Relaxed point defects in TaLiAgAuO4 (P2/c)

Each is one defect in a periodic cell, named by the atoms that it adds and removes. Nearby atoms may have rearranged, and its site needn't be the most stable one. Unless it was free, the lattice is the bulk crystal's, which may come from another functional.

Ta in place of one Au atom (Ag8Au7Li8O32Ta9, charge +4), loosely relaxed in r2SCAN:
64
Lattice="5.1259 -6.1206 5.1779 5.1259 6.1206 5.1779 -2.8341 0 10.2274" pbc="T T T"
O 0.184 0.642 3.217
Au 2.172 -2.266 3.892
Ag 2.195 0.71 3.961
O 4.144 -2.224 4.321
O 4.246 0.635 4.592
O -0.545 -0.673 5.743
Li 4.343 -2.239 6.299
Ag 1.496 -0.802 6.439
Au 1.505 2.335 6.421
Ta 4.79 -5.334 6.505
Ta 4.76 0.932 6.494
Li 4.856 3.803 6.54
O 3.526 -3.947 6.804
O 3.461 2.257 6.855
O 3.546 -0.661 7.102
O -1.245 0.641 8.268
O 5.31 0.658 8.402
O 5.414 -2.265 8.603
O 5.334 3.888 8.643
Au 7.372 -2.339 8.947
Ag 0.802 0.717 8.906
Li 4.055 -3.835 8.962
Au 0.833 -2.273 8.97
Ta 4.107 -0.925 8.984
Ta 4.019 5.197 9.036
Ag 7.366 0.9 9.091
Li 4.073 2.291 9.064
O 2.797 -2.234 9.396
O 2.706 3.858 9.382
O 2.81 0.643 9.638
O 9.463 0.724 9.737
O -1.97 -0.735 10.857
O 4.574 -0.662 10.954
O 4.677 -3.861 11.161
O 4.602 2.179 11.205
Ta 3.391 -5.19 11.535
Li 3.242 -2.324 11.458
Ta 3.352 0.784 11.523
Ta 0.093 3.002 11.529
Ag 0.072 -0.919 11.553
Ag 6.627 -0.803 11.592
Au 6.625 2.267 11.593
Li 3.804 3.882 11.746
O 1.599 2.028 11.809
O 2.046 -3.894 11.947
O 2.133 -0.73 12.203
O 8.682 -0.659 12.238
O 3.796 0.71 13.47
O 3.982 3.905 13.712
Li 2.395 -3.81 13.914
O 3.941 -2.252 13.857
Ta 2.611 -0.889 14.141
Ag 5.903 0.886 14.095
Ta 2.662 5.232 14.106
Au 5.874 -2.341 14.255
Li 2.904 2.314 14.327
O 1.34 3.874 14.427
O 7.951 0.664 14.812
O 3.218 -0.677 16.064
O 3.252 2.238 16.293
O 3.716 -4.104 16.472
Ag 5.208 -0.455 16.716
Au 5.211 2.327 16.707
O 7.202 -0.676 17.359

Ta in place of one Au atom (Ag8Au7Li8O32Ta9, charge +3, atomic moments summing to 0.8 μB), loosely relaxed in r2SCAN:
64
Lattice="5.1259 -6.1206 5.1779 5.1259 6.1206 5.1779 -2.8341 0 10.2274" pbc="T T T"
O 0.177 0.646 3.228
Au 2.183 -2.273 3.898
Ag 2.191 0.75 3.962
O 4.186 3.882 4.245
O 4.157 -2.233 4.333
O 4.24 0.643 4.589
O -0.545 -0.684 5.754
Li 4.374 -2.245 6.317
Au 1.5 2.311 6.425
Ta 4.797 -5.314 6.498
Ag 1.49 -0.788 6.46
Ta 4.765 0.924 6.497
Li 4.832 3.807 6.512
O 3.522 -3.936 6.815
O 3.46 2.239 6.867
O 3.544 -0.671 7.096
O -1.254 0.649 8.279
O 5.302 0.662 8.401
O 5.393 -2.246 8.637
O 5.347 3.883 8.639
Li 4.067 -3.829 8.987
Au 0.821 -2.268 8.983
Au 7.369 -2.331 8.96
Ta 4.09 -0.928 8.989
Ag 0.785 0.779 8.959
Ta 4.045 5.208 9.035
Ag 7.36 0.876 9.084
Li 4.065 2.294 9.052
O 2.716 3.877 9.345
O 2.781 -2.239 9.417
O 2.823 0.65 9.654
O 9.451 0.721 9.74
O -1.962 -0.721 10.866
O 4.568 -0.663 10.96
O 4.668 -3.877 11.165
O 4.614 2.194 11.203
Ta 0.136 2.886 11.304
Ta 3.376 -5.202 11.547
Li 3.253 -2.324 11.486
Ag 6.65 -0.824 11.543
Ta 3.362 0.802 11.543
Ag 0.072 -0.913 11.556
Au 6.631 2.268 11.598
O 1.674 2.035 11.841
Li 3.793 3.876 11.755
O 2.041 -3.895 11.961
O 2.126 -0.719 12.206
O 8.696 -0.658 12.244
O 3.805 0.711 13.487
O 3.976 3.899 13.717
O 3.941 -2.23 13.807
Li 2.418 -3.817 13.925
Au 5.899 -2.277 14.129
Ta 2.604 -0.881 14.14
Ag 5.91 0.876 14.1
Ta 2.645 5.222 14.115
Li 2.857 2.318 14.315
O 7.954 0.662 14.819
O 3.207 -0.676 16.05
O 3.245 2.237 16.286
O 3.629 -4.092 16.482
Ag 5.203 -0.531 16.733
Au 5.204 2.297 16.71
O 7.216 -0.676 17.365

Au in place of one O atom (Ag8Au9Li8O31Ta8, charge +1), loosely relaxed in r2SCAN:
64
Lattice="5.1259 -6.1206 5.1779 5.1259 6.1206 5.1779 -2.8341 0 10.2274" pbc="T T T"
O 0.197 0.643 3.182
Au 2.197 -2.261 3.86
Ag 2.243 0.831 3.899
O 4.16 -2.246 4.318
O 4.271 0.664 4.61
O -0.537 -0.65 5.736
Li 4.62 -2.321 6.319
Ag 1.517 -0.822 6.434
Ta 4.809 -5.232 6.456
Ta 4.851 0.872 6.481
Li 4.855 3.813 6.489
Au 1.585 2.244 6.551
O 3.399 -3.941 6.766
O 3.549 2.175 6.956
O 3.587 -0.704 7.147
O -1.246 0.702 8.337
O 5.336 0.602 8.44
Li 2.853 -3.917 8.584
O 5.36 3.903 8.606
Au 5.24 -2.988 8.95
Au 0.85 -2.199 8.987
Ag 7.388 0.73 9.04
Ag 0.74 0.898 9.042
Li 4.054 2.382 9.033
Ta 4.059 5.233 9.004
Au 7.616 -2.323 9.147
Ta 3.954 -0.692 9.083
O 2.757 3.914 9.432
O 2.817 -2.229 9.483
O 9.412 0.644 9.718
O 2.77 0.714 9.691
O -1.914 -0.616 10.885
O 4.553 -0.58 10.97
O 4.596 2.296 11.116
O 4.74 -3.902 11.352
Au 6.568 2.248 11.479
Au 0.046 2.305 11.542
Li 3.331 3.865 11.539
Ta 3.407 -5.205 11.593
Li 3.408 -2.288 11.603
Ag 6.631 -0.863 11.565
Ag 0.105 -0.796 11.573
Ta 3.361 0.97 11.694
O 2.112 -3.867 11.985
O 2.014 2.246 11.967
O 2.14 -0.641 12.233
O 8.678 -0.667 12.269
O 3.848 0.742 13.563
O 3.957 -2.17 13.737
O 4.036 3.939 13.705
Li 2.667 -3.825 14.129
Ta 2.606 -0.913 14.144
Ta 2.691 5.23 14.124
Au 5.917 -2.233 14.18
Ag 5.858 0.683 14.285
Li 2.904 2.369 14.322
O 1.617 3.796 14.714
O 7.943 0.68 14.844
O 3.169 -0.714 16.057
O 3.208 -3.855 16.241
O 3.321 2.192 16.336
Au 5.282 2.267 16.746
Ag 5.203 -0.87 16.802
O 7.288 -0.674 17.406

Au in place of one O atom (Ag8Au9Li8O31Ta8, charge -1), loosely relaxed in r2SCAN:
64
Lattice="5.1259 -6.1206 5.1779 5.1259 6.1206 5.1779 -2.8341 0 10.2274" pbc="T T T"
O 0.27 0.576 3.174
Au 2.169 -2.26 3.868
Ag 2.258 0.89 3.902
O 4.132 -2.266 4.322
O 4.236 0.653 4.628
O 4.489 3.634 4.703
O -0.474 -0.651 5.703
Li 4.666 -2.346 6.384
Ag 1.529 -0.843 6.446
Ta 4.84 -5.25 6.46
Ta 4.833 0.828 6.539
Li 4.898 3.77 6.546
Au 1.594 2.208 6.572
O 3.411 -3.961 6.81
O 3.536 2.153 6.97
O 3.573 -0.774 7.157
O -1.283 0.63 8.382
O 5.182 0.635 8.49
Au 7.744 -1.621 8.643
O 5.334 3.865 8.602
Li 3.151 -3.801 8.7
Au 0.661 -2.213 8.966
Ag 7.371 1.018 8.974
Li 4.024 2.323 9.027
Ta 4.048 5.239 8.997
Au 5.49 -2.912 9.108
Ta 3.911 -0.8 9.124
Ag 0.691 0.842 9.094
O 2.745 3.911 9.416
O 2.6 -2.146 9.475
O 2.74 0.698 9.722
O 9.481 0.726 9.747
O -1.95 -0.655 10.868
O 4.48 -0.643 11.018
O 4.615 2.241 11.144
Ag 6.714 -0.984 11.264
O 4.755 -3.945 11.457
Au 6.582 2.208 11.538
Ag 0.051 -0.782 11.556
Au 0.035 2.372 11.594
Li 3.411 3.854 11.616
Ta 3.414 -5.265 11.656
Li 3.43 -2.328 11.668
Ta 3.325 0.95 11.68
O 2.139 -3.867 11.962
O 2.006 2.248 11.982
O 2.068 -0.633 12.256
O 8.669 -0.642 12.282
O 3.838 0.701 13.563
O 3.884 3.893 13.627
O 3.936 -2.177 13.738
Au 5.912 -2.242 14.132
Ag 5.939 0.786 14.085
Ta 2.421 5.114 14.137
Li 2.741 -3.868 14.196
Ta 2.565 -0.916 14.159
Li 2.884 2.315 14.368
O 7.987 0.701 14.835
O 3.101 -0.738 16.052
O 3.206 -3.812 16.289
Ag 5.311 -0.678 16.448
O 3.35 2.097 16.391
Au 5.316 2.245 16.732
O 7.396 -0.716 17.313

Au in place of one O atom (Ag8Au9Li8O31Ta8, charge +2, atomic moments summing to 0.9 μB), loosely relaxed in r2SCAN:
64
Lattice="5.1259 -6.1206 5.1779 5.1259 6.1206 5.1779 -2.8341 0 10.2274" pbc="T T T"
O 0.182 0.645 3.185
Au 2.196 -2.275 3.853
Ag 2.244 0.804 3.89
O 4.159 -2.242 4.301
O 4.277 0.664 4.6
O -0.533 -0.644 5.733
Li 4.596 -2.31 6.294
Ta 4.805 -5.231 6.448
Ag 1.508 -0.822 6.428
Ta 4.848 0.877 6.469
Au 1.581 2.256 6.518
Li 4.86 3.819 6.486
O 3.4 -3.926 6.762
O 3.536 2.179 6.941
O 3.572 -0.697 7.139
O -1.236 0.713 8.338
O 5.348 0.577 8.431
Li 2.833 -3.951 8.572
O 5.359 3.898 8.603
Au 5.215 -2.995 8.962
Au 0.876 -2.216 9.001
Ag 7.392 0.71 9.042
Ag 0.743 0.916 9.032
Li 4.06 2.386 9.038
Ta 4.056 5.222 9.004
Ta 3.922 -0.671 9.081
Au 7.626 -2.37 9.163
O 2.75 3.902 9.43
O 2.854 -2.26 9.471
O 9.408 0.64 9.721
O 2.761 0.722 9.692
O -1.892 -0.602 10.897
O 4.562 -0.574 10.958
O 4.595 2.292 11.119
O 4.735 -3.886 11.339
Au 6.561 2.263 11.483
Li 3.334 3.869 11.544
Ta 3.401 -5.209 11.596
Li 3.408 -2.289 11.6
Ag 0.116 -0.791 11.574
Ag 6.627 -0.846 11.561
Au 0.038 2.326 11.571
Ta 3.356 0.977 11.697
O 2.11 -3.866 11.974
O 2.003 2.258 11.975
O 2.144 -0.64 12.226
O 8.663 -0.658 12.269
O 3.855 0.738 13.559
O 3.97 -2.18 13.742
O 4.071 3.946 13.724
Li 2.664 -3.821 14.119
Ta 2.614 -0.915 14.143
Ta 2.721 5.228 14.141
Au 5.92 -2.253 14.189
Ag 5.845 0.675 14.301
Li 2.91 2.372 14.325
O 1.626 3.813 14.703
O 7.922 0.664 14.853
O 3.173 -0.714 16.06
O 3.212 -3.842 16.268
O 3.323 2.191 16.346
Ag 5.203 -0.865 16.818
Au 5.28 2.267 16.758
O 7.285 -0.666 17.423

Au in place of one Li atom (Ag8Au9Li7O32Ta8, charge +2), loosely relaxed in r2SCAN:
64
Lattice="5.1259 -6.1206 5.1779 5.1259 6.1206 5.1779 -2.8341 0 10.2274" pbc="T T T"
O 0.162 0.652 3.188
Au 2.1 -2.26 3.693
Ag 2.213 0.814 3.871
O 4.274 3.847 4.38
O 4.266 0.631 4.568
O -0.567 -0.701 5.743
Au 4.764 -2.324 6.444
Ag 1.48 -0.828 6.417
Li 4.773 3.795 6.45
Ta 4.794 -5.412 6.462
Ta 4.788 0.949 6.457
Au 1.493 2.241 6.451
O 3.522 -3.866 6.909
O 3.456 2.189 6.892
O 3.57 -0.774 7.049
O -1.259 0.686 8.323
O 5.282 0.622 8.35
O 5.26 3.88 8.547
Au 0.838 -2.258 8.965
O 5.463 -2.2 8.992
Ag 0.811 0.827 8.979
Ag 7.341 0.82 9.031
Li 4.042 2.304 9.008
Li 4.12 -3.836 9.101
Ta 3.997 5.209 9.053
Au 7.436 -2.271 9.216
Ta 4.111 -0.888 9.151
O 2.793 -2.215 9.416
O 2.695 3.9 9.423
O 2.88 0.71 9.649
O 9.385 0.652 9.732
O -1.929 -0.653 10.875
O 4.554 -0.638 11.025
O 4.669 -3.896 11.182
O 4.694 2.275 11.151
Ag 0.115 -0.811 11.468
Ta 3.378 -5.215 11.576
Li 3.347 -2.319 11.562
Ta 3.365 0.988 11.569
Au 0.051 2.33 11.556
Au 6.666 2.33 11.563
Li 3.356 3.843 11.567
Ag 6.572 -0.807 11.682
O 2.051 -3.918 11.941
O 2.02 2.262 11.976
O 2.139 -0.621 12.099
O 8.628 -0.639 12.246
O 3.836 0.698 13.493
O 3.903 -2.207 13.722
O 3.999 3.926 13.722
Li 2.582 -3.835 14.031
Ta 2.569 -0.886 13.97
O 1.24 -2.215 14.145
Ag 5.908 0.836 14.145
Li 2.686 2.306 14.141
Ta 2.657 5.209 14.069
Au 5.858 -2.267 14.173
O 7.971 0.696 14.824
O 3.133 -0.782 16.071
O 3.193 -3.852 16.216
O 3.264 2.204 16.242
Ag 5.211 -0.818 16.728
Au 5.228 2.239 16.672
O 7.265 -0.697 17.375

Au in place of one Li atom (Ag8Au9Li7O32Ta8, charge +1, atomic moments summing to 1 μB), loosely relaxed in r2SCAN:
64
Lattice="5.1259 -6.1206 5.1779 5.1259 6.1206 5.1779 -2.8341 0 10.2274" pbc="T T T"
O 0.155 0.659 3.195
Au 2.113 -2.273 3.724
Ag 2.202 0.814 3.871
O 4.259 3.843 4.351
O 4.245 0.649 4.566
O -0.568 -0.701 5.734
Au 4.762 -2.332 6.45
Ag 1.468 -0.824 6.413
Li 4.771 3.811 6.449
Ta 4.801 -5.352 6.459
Ta 4.784 0.963 6.459
Au 1.5 2.261 6.453
O 3.428 -3.995 6.896
O 3.467 2.236 6.891
O 3.509 -0.642 7.105
O -1.25 0.673 8.318
O 5.301 0.645 8.356
O 5.275 3.877 8.575
Au 0.836 -2.261 8.972
O 5.449 -2.201 8.967
Ag 0.811 0.821 8.977
Ag 7.354 0.816 9.027
Li 4.024 2.309 9.004
Ta 3.991 5.206 9.021
Li 4.105 -3.835 9.093
Ta 4.093 -0.88 9.103
Au 7.423 -2.278 9.191
O 2.794 -2.224 9.414
O 2.693 3.896 9.424
O 2.867 0.705 9.656
O 9.394 0.659 9.719
O -1.957 -0.696 10.877
O 4.56 -0.631 10.998
O 4.659 2.295 11.13
O 4.67 -3.9 11.185
Ag 0.098 -0.819 11.489
Ta 3.381 -5.228 11.574
Li 3.348 -2.307 11.561
Ta 3.368 0.973 11.572
Au 0.107 2.285 11.552
Au 6.608 2.281 11.573
Li 3.355 3.844 11.566
Ag 6.59 -0.812 11.663
O 2.052 -3.924 11.938
O 2.056 2.279 11.996
O 2.133 -0.616 12.129
O 8.655 -0.68 12.243
O 3.847 0.696 13.491
O 3.901 -2.212 13.724
O 4.001 3.92 13.723
Li 2.598 -3.836 14.038
Ta 2.581 -0.881 14.019
Li 2.701 2.308 14.147
Ta 2.659 5.204 14.095
Au 5.859 -2.267 14.171
O 1.253 -2.223 14.172
Ag 5.911 0.829 14.151
O 7.967 0.687 14.826
O 3.188 -0.656 16.017
O 3.292 -3.976 16.208
O 3.254 2.244 16.244
Ag 5.221 -0.82 16.728
Au 5.222 2.255 16.672
O 7.266 -0.697 17.381

One interstitial Li atom (Ag16Au16Li17O64Ta16, charge +1), loosely relaxed in r2SCAN:
129
Lattice="0 12.2412 0 2.8341 6.1206 -10.2274 -13.086 0 -0.1284" pbc="T T T"
O -9.397 11.559 -9.713
O -9.387 17.684 -9.709
O -2.855 11.567 -9.647
O -2.827 17.703 -9.641
O -9.305 8.35 -9.482
O -9.294 14.467 -9.477
O -2.761 8.364 -9.416
O -2.747 14.474 -9.415
Ta -10.601 7.029 -9.064
Au -7.338 8.391 -9.051
Ag -7.348 11.411 -9.055
Ta -10.598 13.149 -9.083
Li -10.6 16.059 -9.073
Ta -4.058 7.035 -9.007
Au -0.797 8.394 -8.985
Li 2.47 9.938 -8.958
Li -4.087 9.952 -9.024
Ag -0.795 11.432 -9.013
Ta -4.054 13.156 -9.013
Au -7.325 14.513 -9.043
Au -0.784 14.512 -8.979
Li -4.043 16.073 -9.007
Ag -0.786 17.533 -8.976
Ag -7.338 17.552 -9.018
O -5.377 8.349 -8.618
O 1.17 8.342 -8.554
O -5.362 14.48 -8.616
O 1.181 14.466 -8.55
O -5.28 5.446 -8.381
O -5.308 11.582 -8.388
O 1.262 5.437 -8.315
O 1.253 11.563 -8.319
O -10.096 6.798 -7.155
O -10.104 12.907 -7.152
O -3.556 6.806 -7.091
O -3.561 12.915 -7.096
O -10.037 9.998 -6.91
O -3.523 10.015 -6.882
O -10.012 16.134 -6.917
O -3.467 16.14 -6.856
Au -8.044 3.856 -6.487
Ta -4.78 5.219 -6.465
Ag -8.041 6.938 -6.498
Li -4.802 8.419 -6.462
Au -8.07 9.965 -6.481
Au -1.565 9.99 -6.504
Ta -4.82 11.35 -6.475
Ag -8.041 13.098 -6.519
Li -4.771 14.545 -6.459
Au -1.505 3.852 -6.421
Ta 1.761 5.208 -6.402
Ag -1.503 6.938 -6.436
Li 1.757 8.408 -6.405
Ta 1.766 11.346 -6.419
Ag -1.511 13.078 -6.426
Li 1.766 14.537 -6.396
O -6.08 3.894 -6.053
O -6.109 10.018 -6.051
O 0.411 10.029 -6.058
O 0.463 3.887 -5.985
O -5.998 6.793 -5.817
O 0.55 6.799 -5.756
O -6.004 12.935 -5.82
O 0.548 12.899 -5.741
O -10.812 5.439 -4.598
O -10.781 11.55 -4.596
O -4.286 11.571 -4.552
O -4.261 5.445 -4.538
O -10.683 8.309 -4.362
O -10.719 14.469 -4.377
O -4.195 8.359 -4.324
Li -0.122 9.987 -4.256
O -4.172 14.481 -4.306
Ta -12.018 6.989 -3.961
Ag -8.674 11.537 -4.01
Ta -12.018 13.159 -3.96
Li -5.483 3.831 -3.902
Ag -8.754 5.282 -3.932
Ag -2.214 5.281 -3.872
Ta -5.472 7.011 -3.896
Au -8.706 8.346 -3.927
Au -2.248 8.347 -3.877
Li -5.482 9.95 -3.902
Ta -5.473 13.159 -3.896
Au -8.748 14.524 -3.936
Au -2.208 14.523 -3.865
Li 1.06 3.823 -3.837
Ag -2.295 11.532 -3.794
O -6.786 2.235 -3.498
O -6.761 8.354 -3.481
Li -10.835 9.981 -3.541
O -0.239 2.226 -3.425
O -0.272 8.312 -3.447
O -6.708 5.446 -3.262
O -0.159 5.442 -3.202
O -6.683 11.571 -3.249
O -0.194 11.555 -3.199
O -11.504 12.899 -2.057
O -11.507 6.801 -2.045
O -4.958 6.793 -1.983
O -4.953 12.935 -1.981
O -11.431 3.893 -1.81
O -4.889 3.899 -1.743
O -11.38 10.029 -1.745
O -4.858 10.024 -1.744
Ag -9.446 0.835 -1.372
Li -12.727 2.297 -1.399
Au -9.465 3.853 -1.378
Ag -9.455 6.939 -1.362
Li -12.708 8.411 -1.386
Ag -2.917 0.856 -1.278
Li -6.189 2.304 -1.337
Au -2.925 3.857 -1.313
Ta -6.2 5.219 -1.344
Ta 0.347 5.21 -1.278
Ag -2.917 6.94 -1.299
Li -6.16 8.42 -1.335
Au -9.406 9.989 -1.297
Au -2.897 9.966 -1.316
Ta -6.16 11.349 -1.334
Ta 0.346 11.347 -1.259
O -7.501 3.894 -0.94
O -0.956 3.892 -0.879
O -7.446 10.01 -0.913
O -0.929 9.996 -0.883
O -7.395 0.674 -0.705
O -7.401 6.806 -0.709
O -0.852 0.667 -0.646
O -0.859 6.8 -0.644

One Li vacancy (Ag16Au16Li15O64Ta16, charge -1), loosely relaxed in r2SCAN:
127
Lattice="0 12.2412 0 2.8341 6.1206 -10.2274 -13.086 0 -0.1284" pbc="T T T"
O -2.851 11.56 -9.658
O -9.338 11.652 -9.747
O -9.404 17.683 -9.714
O -2.843 17.68 -9.653
O -9.236 8.292 -9.512
O -9.311 14.493 -9.472
O -2.779 8.357 -9.439
O -2.754 14.467 -9.42
Ta -10.599 7.094 -9.076
Ta -10.602 13.126 -9.076
Ta -4.056 7.019 -9.011
Au -7.305 8.367 -9.05
Au -0.819 8.366 -8.984
Li -4.065 9.944 -9.017
Ag -7.343 11.386 -9.024
Ag -0.788 11.385 -9.008
Ta -4.055 13.146 -9.011
Au -7.346 14.514 -9.042
Au -0.776 14.515 -8.988
Li -4.064 16.06 -9.016
Li 2.481 16.073 -8.951
Ag -7.355 17.536 -9.044
Ag -0.777 17.537 -8.987
O -5.346 8.35 -8.596
O -5.369 14.461 -8.615
O 1.189 14.493 -8.559
O 1.111 8.283 -8.525
O -5.29 5.438 -8.376
O -5.282 11.559 -8.371
O 1.272 5.439 -8.314
O 1.207 11.653 -8.281
O -10.094 6.814 -7.155
O -10.073 12.909 -7.161
O -3.543 6.789 -7.097
O -3.539 12.918 -7.097
O -3.453 10.015 -6.858
O -10.007 16.143 -6.916
O -3.468 16.131 -6.858
O -9.979 10.012 -6.797
Au -8.046 3.853 -6.482
Ta -4.777 5.211 -6.462
Ag -8.042 6.952 -6.493
Li -11.286 8.426 -6.518
Li -4.752 8.413 -6.452
Ta -4.761 11.334 -6.459
Ag -8.036 13.061 -6.489
Li -11.31 14.536 -6.529
Li -4.769 14.533 -6.457
Au -1.497 3.855 -6.429
Ta 1.764 5.228 -6.41
Ag -1.491 6.948 -6.425
Au -8.019 9.964 -6.447
Au -1.487 9.973 -6.42
Ta 1.78 11.314 -6.433
Ag -1.476 13.06 -6.441
O -6.075 3.886 -6.049
O 0.465 3.895 -5.991
O -6.047 10.001 -6.049
O 0.475 9.997 -5.987
O -5.984 6.794 -5.822
O 0.552 6.794 -5.755
O -5.983 12.911 -5.822
O 0.56 12.912 -5.757
O -10.803 5.448 -4.604
O -10.812 11.576 -4.601
O -4.26 5.439 -4.537
O -4.256 11.564 -4.531
O -10.716 14.482 -4.376
O -10.714 8.341 -4.344
O -4.17 8.346 -4.304
O -4.177 14.469 -4.309
Li -12.018 9.95 -3.967
Ta -12.005 13.136 -3.973
Li -5.485 3.821 -3.903
Ag -8.764 5.296 -3.934
Ag -2.194 5.294 -3.871
Ta -5.471 7.021 -3.897
Au -8.75 8.381 -3.918
Au -2.201 8.39 -3.866
Li -5.476 9.941 -3.902
Ag -8.768 11.414 -3.932
Ag -2.2 11.416 -3.869
Ta -5.472 13.142 -3.897
Au -8.753 14.51 -3.937
Au -2.203 14.503 -3.886
Li 1.056 3.83 -3.837
Ta 1.058 7.014 -3.821
O -6.785 2.22 -3.503
O -0.242 2.216 -3.46
O -6.778 8.343 -3.498
O -0.24 8.358 -3.43
O -6.709 5.444 -3.27
O -6.705 11.559 -3.265
O -0.153 5.457 -3.198
O -0.163 11.568 -3.196
O -11.514 6.793 -2.044
O -4.971 6.792 -1.98
O -11.505 12.914 -2.049
O -4.97 12.916 -1.98
O -11.439 3.878 -1.815
O -11.43 10.019 -1.803
O -4.918 3.885 -1.749
O -4.889 10.011 -1.748
Ag -9.465 0.827 -1.375
Au -2.947 3.845 -1.354
Au -9.478 3.852 -1.382
Ta -6.215 5.214 -1.35
Ag -9.478 6.941 -1.36
Au -9.469 9.974 -1.37
Ag -2.912 0.833 -1.308
Li -6.207 2.292 -1.347
Li 0.331 2.295 -1.27
Ag -2.919 6.94 -1.312
Li -6.189 8.413 -1.341
Li 0.351 8.415 -1.267
Au -2.92 9.974 -1.317
Ta -6.199 11.331 -1.348
Ta 0.347 11.349 -1.27
Ta 0.337 5.191 -1.245
O -0.986 3.891 -1.005
O -7.511 3.889 -0.938
O -7.496 10.006 -0.939
O -0.958 10.018 -0.88
O -7.411 0.668 -0.705
O -0.858 0.696 -0.651
O -7.415 6.798 -0.706
O -0.882 6.789 -0.641
